Relaxed point defects in YBO3 (C2/c)

Each is one defect in a periodic cell, named by the atoms that it adds and removes. Nearby atoms may have rearranged, and its site needn't be the most stable one. Unless it was free, the lattice is the bulk crystal's, which may come from another functional.

N in place of one O atom (B18NO53Y18, charge -1), relaxed in r2SCAN:
90
Lattice="-3.7144 0 8.8107 11.3247 0 0.0067 5.6624 9.8251 0.0034" pbc="T T T"
Y 2.82 1.642 0.001
Y 10.365 1.607 0.028
Y 8.511 4.921 0.02
Y 10.352 8.135 0.023
Y 12.288 4.944 0.071
O 12.36 2.597 0.902
O 6.706 5.956 0.903
O 12.373 9.229 0.915
O 8.376 2.662 0.984
O 4.718 2.849 0.96
O 14.092 5.963 0.98
O 10.304 6.148 0.956
O 8.39 9.218 0.995
O 16.051 9.391 0.961
O 3.511 1.254 2.223
O 5.967 1.258 2.191
B 4.737 2.126 2.207
O 10.373 2.378 2.21
B 9.021 3.025 2.237
B 11.766 3.071 2.18
O 9.136 4.513 2.226
N 11.654 4.543 2.193
B 10.432 5.372 2.208
O 4.749 5.673 2.207
B 3.383 6.31 2.232
B 6.113 6.306 2.179
O 5.973 7.806 2.19
O 14.842 7.811 2.228
B 4.745 8.677 2.206
O 10.401 8.956 2.212
B 9.029 9.583 2.238
B 11.77 9.585 2.183
O 1.074 2.587 3.425
O 6.746 5.949 3.427
O 12.407 9.221 3.426
O 8.413 2.668 3.513
O 4.755 2.847 3.455
O 2.798 5.965 3.511
O 10.347 6.148 3.464
O 8.43 9.227 3.51
O 4.765 9.392 3.457
Y 12.279 4.9 4.331
Y -0.874 1.613 4.384
Y 6.64 1.643 4.417
Y 2.824 1.681 4.413
Y 4.783 4.872 4.41
Y 8.516 4.958 4.405
Y 10.435 8.132 4.407
Y 6.645 8.189 4.417
Y 14.161 8.228 4.414
O 4.851 0.601 5.318
O 10.508 3.877 5.319
O 4.856 7.152 5.312
O 8.515 0.428 5.359
O 0.865 0.598 5.406
O 2.867 3.715 5.353
O 6.528 3.877 5.399
O 8.505 6.98 5.386
O 12.204 7.164 5.385
B 1.506 0.244 6.65
B 4.25 0.246 6.586
O 2.878 0.877 6.613
B 8.542 1.147 6.608
O -1.556 2.017 6.587
O 7.313 2.017 6.633
B 7.175 3.521 6.645
B 9.904 3.522 6.589
O 8.538 4.148 6.613
B 2.871 4.435 6.603
O 1.651 5.303 6.633
O 4.108 5.303 6.596
B 1.509 6.791 6.623
B 4.247 6.799 6.581
O 2.879 7.429 6.6
B 8.536 7.699 6.633
O 7.308 8.572 6.644
O 9.768 8.571 6.6
O -2.759 0.413 7.841
O 4.885 0.605 7.832
O 2.888 3.705 7.85
O -0.774 3.872 7.829
O 4.877 7.175 7.823
O 0.91 0.605 7.917
O 6.563 3.87 7.91
O 8.562 6.991 7.885
O 0.91 7.16 7.896
Y 2.924 1.684 8.807
Y 0.97 4.876 8.809
Y 2.925 8.227 8.803
Y 10.444 8.181 8.817

N in place of one O atom (B18NO53Y18, charge +1, atomic moments summing to 1.4 μB), loosely relaxed in r2SCAN:
90
Lattice="-3.7144 0 8.8107 11.3247 0 0.0067 5.6624 9.8251 0.0034" pbc="T T T"
Y 6.633 1.685 0.022
Y 4.696 4.869 0.022
Y 10.353 8.149 0.013
Y 6.63 8.227 0.012
Y 14.15 8.186 0.025
O 12.303 2.724 0.775
O 6.703 5.94 0.915
O 12.359 9.229 0.916
O 8.425 2.657 0.996
O 4.704 2.84 0.971
O 14.048 5.937 0.992
O 10.396 6.102 0.969
O 8.381 9.234 1.002
O 16.036 9.396 0.975
B 11.731 3.06 2.04
O 3.494 1.262 2.24
O 5.956 1.252 2.199
B 4.728 2.124 2.219
O 10.432 2.388 2.241
B 9.036 3.026 2.246
O 9.185 4.519 2.234
O 11.651 4.517 2.222
B 10.402 5.399 2.218
O 4.726 5.669 2.215
B 3.358 6.302 2.232
B 6.099 6.3 2.18
O 5.959 7.799 2.192
O 14.825 7.798 2.226
B 4.73 8.665 2.205
O 10.389 8.952 2.209
B 9.019 9.585 2.248
B 11.761 9.576 2.186
N 1.254 2.571 3.187
O 6.737 5.942 3.428
O 12.395 9.215 3.436
O 8.434 2.656 3.503
O 4.761 2.833 3.479
O 2.749 5.958 3.506
O 10.427 6.125 3.463
O 8.437 9.226 3.528
O 4.744 9.375 3.465
Y 6.643 1.639 4.408
Y 4.778 4.888 4.41
Y 8.488 4.955 4.408
Y 6.632 8.181 4.405
Y 10.428 8.159 4.402
Y 14.161 8.219 4.415
Y -0.987 1.517 4.453
Y 2.962 1.639 4.517
Y 12.267 5.071 4.48
O 4.868 0.599 5.348
O 10.549 3.817 5.278
O 4.845 7.153 5.319
O 8.519 0.432 5.374
O 0.881 0.656 5.384
O 2.816 3.715 5.351
O 6.545 3.882 5.377
O 8.513 6.988 5.361
O 12.183 7.165 5.422
B 4.254 0.223 6.615
B 1.501 0.258 6.638
O 2.886 0.866 6.648
B 8.526 1.152 6.635
O -1.561 2.013 6.612
O 7.308 2.025 6.628
B 7.177 3.528 6.628
B 9.933 3.509 6.572
O 8.564 4.151 6.584
B 2.865 4.426 6.615
O 4.096 5.293 6.591
B 4.244 6.796 6.587
O 2.875 7.436 6.617
B 8.528 7.713 6.607
O 7.297 8.588 6.614
O 9.767 8.567 6.599
O 1.645 5.312 6.651
B 1.513 6.814 6.672
O -0.756 3.889 7.8
O 4.88 7.146 7.839
O -2.779 0.428 7.863
O 0.894 0.605 7.905
O 4.881 0.583 7.853
O 2.898 3.698 7.857
O 6.575 3.901 7.885
O 8.538 7.003 7.859
O 0.911 7.165 7.93
Y -0.871 1.635 8.806
Y 6.623 1.58 8.797
Y 4.783 4.909 8.807
Y 8.585 4.983 8.765

N in place of one O atom (B18NO53Y18, atomic moments summing to 0.8 μB), loosely relaxed in r2SCAN:
90
Lattice="-3.7144 0 8.8107 11.3247 0 0.0067 5.6624 9.8251 0.0034" pbc="T T T"
Y 2.827 1.635 0.004
Y 10.348 1.601 0.01
Y 4.703 4.868 0.019
Y 8.501 4.902 0.009
Y 10.352 8.139 0.017
Y 14.165 8.201 0.011
O 12.342 2.65 0.891
O 6.707 5.95 0.908
O 12.367 9.224 0.911
O 8.377 2.664 0.985
O 4.713 2.844 0.958
O 14.077 5.953 0.978
O 10.363 6.101 0.953
O 8.392 9.218 0.993
O 16.043 9.393 0.963
O 3.503 1.253 2.224
O 5.961 1.252 2.191
B 4.733 2.123 2.207
O 10.373 2.365 2.208
B 9.014 3.019 2.236
B 11.747 3.027 2.172
O 9.132 4.52 2.23
N 11.631 4.524 2.173
B 10.393 5.378 2.218
O 4.739 5.675 2.21
B 3.37 6.307 2.232
B 6.108 6.306 2.179
O 5.968 7.804 2.188
O 14.835 7.805 2.229
B 4.738 8.675 2.206
O 10.397 8.946 2.21
B 9.028 9.58 2.24
B 11.767 9.579 2.182
O 1.061 2.67 3.43
O 6.742 5.946 3.427
O 12.402 9.216 3.429
O 8.417 2.667 3.512
O 4.751 2.846 3.455
O 2.773 5.956 3.507
O 10.402 6.101 3.478
O 8.427 9.224 3.509
O 4.759 9.392 3.457
Y -0.89 1.602 4.396
Y 6.639 1.641 4.411
Y 2.828 1.684 4.41
Y 4.785 4.872 4.405
Y 8.492 4.945 4.41
Y 10.44 8.144 4.406
Y 6.636 8.187 4.412
Y 14.164 8.236 4.413
Y 0.998 4.934 4.453
O 4.844 0.604 5.309
O 10.522 3.877 5.32
O 4.851 7.151 5.316
O 8.522 0.431 5.365
O 0.87 0.607 5.393
O 2.856 3.714 5.366
O 6.53 3.884 5.395
O 8.518 6.981 5.366
O 12.201 7.156 5.405
B 1.506 0.247 6.64
B 4.244 0.249 6.579
O 2.875 0.88 6.611
B 8.54 1.151 6.614
O -1.554 2.022 6.592
O 7.313 2.023 6.631
B 7.17 3.521 6.64
B 9.916 3.518 6.581
O 8.545 4.151 6.605
B 2.887 4.428 6.619
O 1.656 5.304 6.637
O 4.111 5.299 6.597
B 1.515 6.807 6.648
B 4.254 6.798 6.587
O 2.883 7.431 6.61
B 8.54 7.708 6.609
O 7.31 8.573 6.635
O 9.769 8.575 6.595
O 4.882 0.609 7.824
O -0.774 3.89 7.824
O 4.886 7.16 7.834
O -2.763 0.426 7.852
O 0.903 0.597 7.91
O 2.897 3.706 7.863
O 6.58 3.884 7.908
O 8.563 6.986 7.858
O 0.914 7.159 7.913
Y 2.919 1.68 8.812
Y 8.627 4.968 8.773
Y 2.926 8.232 8.811

N in place of one O atom (B18NO53Y18, charge +3), loosely relaxed in r2SCAN:
90
Lattice="-3.7144 0 8.8107 11.3247 0 0.0067 5.6624 9.8251 0.0034" pbc="T T T"
Y 6.642 8.227 0.015
O 12.341 2.713 0.89
O 4.723 2.807 0.928
O 6.682 5.897 0.922
O 10.397 6.092 0.928
O 12.38 9.235 0.896
O 8.423 2.674 0.982
O 8.398 9.225 0.977
O 15.998 9.404 0.962
O 13.612 5.71 1.532
B 11.818 2.683 2.149
N 12.645 5.122 2.09
O 4.63 5.653 2.14
O 3.505 1.247 2.217
O 5.966 1.242 2.185
B 4.738 2.109 2.198
O 10.437 2.383 2.214
B 9.021 3.009 2.226
O 9.194 4.557 2.21
B 10.125 5.617 2.172
B 6.069 6.285 2.161
O 5.906 7.774 2.172
O 14.757 7.751 2.16
B 4.695 8.665 2.189
O 10.407 8.931 2.188
B 9.036 9.569 2.233
B 11.776 9.569 2.175
B 3.446 6.371 2.532
O 1.112 2.797 3.345
O 4.759 2.845 3.435
O 6.675 5.912 3.412
O 10.534 6.08 3.379
O 12.41 9.212 3.431
O 4.696 9.366 3.439
O 8.449 2.688 3.485
O 8.436 9.21 3.497
O 2.945 6.073 3.795
Y 6.636 1.628 4.372
Y 2.881 1.674 4.406
Y 4.814 4.843 4.433
Y 8.449 4.93 4.421
Y 6.625 8.186 4.399
Y 10.464 8.184 4.399
Y -0.928 1.574 4.458
Y 1.007 4.942 4.515
Y 14.167 8.284 4.503
O 4.841 0.617 5.278
O 10.538 3.867 5.321
O 8.549 6.959 5.345
O 8.557 0.476 5.384
O 0.882 0.619 5.351
O 2.855 3.697 5.358
O 6.544 3.844 5.356
O 4.882 7.219 5.393
O 12.16 7.15 5.447
B 4.232 0.265 6.538
O 8.53 4.116 6.537
B 1.52 0.249 6.598
O 2.879 0.89 6.593
B 8.547 1.17 6.644
O -1.538 2.045 6.64
O 7.302 2.009 6.626
B 7.159 3.48 6.593
B 9.929 3.538 6.589
B 2.903 4.424 6.591
O 1.674 5.293 6.641
O 4.116 5.3 6.581
B 4.253 6.817 6.61
B 8.561 7.705 6.582
O 7.332 8.572 6.598
O 9.774 8.593 6.559
B 1.485 6.796 6.682
O 2.853 7.434 6.658
O 4.886 0.62 7.791
O -2.774 0.45 7.882
O 0.907 0.591 7.873
O 2.921 3.698 7.852
O 6.562 3.885 7.861
O -0.826 3.976 7.851
O 8.602 6.999 7.859
O 4.866 7.129 7.886
O 0.862 7.086 7.969
Y 8.443 4.943 8.587
Y 10.469 8.356 8.735
Y -0.847 1.599 8.804
Y 6.606 1.589 8.772
Y 2.914 1.655 8.812
Y 1.093 4.784 8.77
Y 4.733 4.886 8.758
Y 6.63 8.206 8.776

N in place of one O atom (B18NO53Y18, charge +2, atomic moments summing to 0.7 μB), loosely relaxed in r2SCAN:
90
Lattice="-3.7144 0 8.8107 11.3247 0 0.0067 5.6624 9.8251 0.0034" pbc="T T T"
Y 6.635 8.227 0.008
O 12.339 2.625 0.898
O 4.727 2.816 0.937
O 6.695 5.911 0.916
O 10.349 6.118 0.938
O 12.373 9.243 0.9
O 8.408 2.674 0.979
O 8.398 9.225 0.981
O 16.013 9.402 0.959
O 13.711 5.758 1.47
N 12.656 5.086 2.09
O 4.669 5.667 2.143
O 5.968 1.249 2.191
O 3.507 1.252 2.22
B 4.739 2.116 2.204
O 10.421 2.395 2.201
B 11.819 2.641 2.154
B 9.016 3.019 2.221
O 9.187 4.551 2.203
B 10.099 5.634 2.18
B 6.074 6.289 2.164
O 5.929 7.784 2.177
O 14.789 7.768 2.166
B 4.707 8.662 2.193
O 10.406 8.939 2.195
B 9.035 9.575 2.235
B 11.774 9.576 2.179
B 3.398 6.337 2.454
O 1.076 2.682 3.373
O 4.76 2.847 3.444
O 6.7 5.92 3.415
O 10.434 6.104 3.407
O 12.41 9.218 3.43
O 4.717 9.378 3.44
O 8.442 2.692 3.483
O 8.437 9.218 3.501
O 2.958 6.079 3.776
Y -0.908 1.583 4.448
Y 6.642 1.637 4.382
Y 2.87 1.674 4.413
Y 1.026 4.949 4.428
Y 4.813 4.864 4.411
Y 8.468 4.937 4.431
Y 6.63 8.189 4.401
Y 10.459 8.181 4.409
Y 14.177 8.272 4.475
O 4.85 0.616 5.296
O 2.853 3.699 5.346
O 10.539 3.875 5.309
O 8.546 0.474 5.369
O 0.88 0.612 5.37
O 6.54 3.858 5.377
O 8.537 6.966 5.361
O 4.887 7.215 5.388
O 12.163 7.152 5.424
B 1.518 0.247 6.612
B 4.235 0.257 6.554
O 2.881 0.887 6.602
B 8.55 1.164 6.63
O -1.537 2.041 6.622
O 7.309 2.016 6.63
B 7.172 3.497 6.612
B 9.931 3.539 6.579
O 8.54 4.127 6.552
B 2.883 4.429 6.581
O 1.66 5.293 6.623
O 4.108 5.302 6.574
B 4.247 6.818 6.602
O 2.85 7.432 6.642
B 8.554 7.705 6.598
O 7.327 8.573 6.614
O 9.771 8.587 6.573
B 1.481 6.788 6.661
O 4.883 0.609 7.808
O 2.906 3.704 7.843
O -0.812 3.948 7.843
O -2.768 0.436 7.86
O 0.911 0.594 7.886
O 6.574 3.884 7.885
O 8.59 7 7.871
O 4.861 7.135 7.874
O 0.857 7.091 7.951
Y 8.49 4.953 8.669
Y -0.852 1.611 8.797
Y 6.617 1.584 8.778
Y 2.907 1.667 8.811
Y 1.053 4.805 8.782
Y 4.738 4.89 8.758
Y 6.628 8.196 8.786
Y 10.454 8.311 8.771
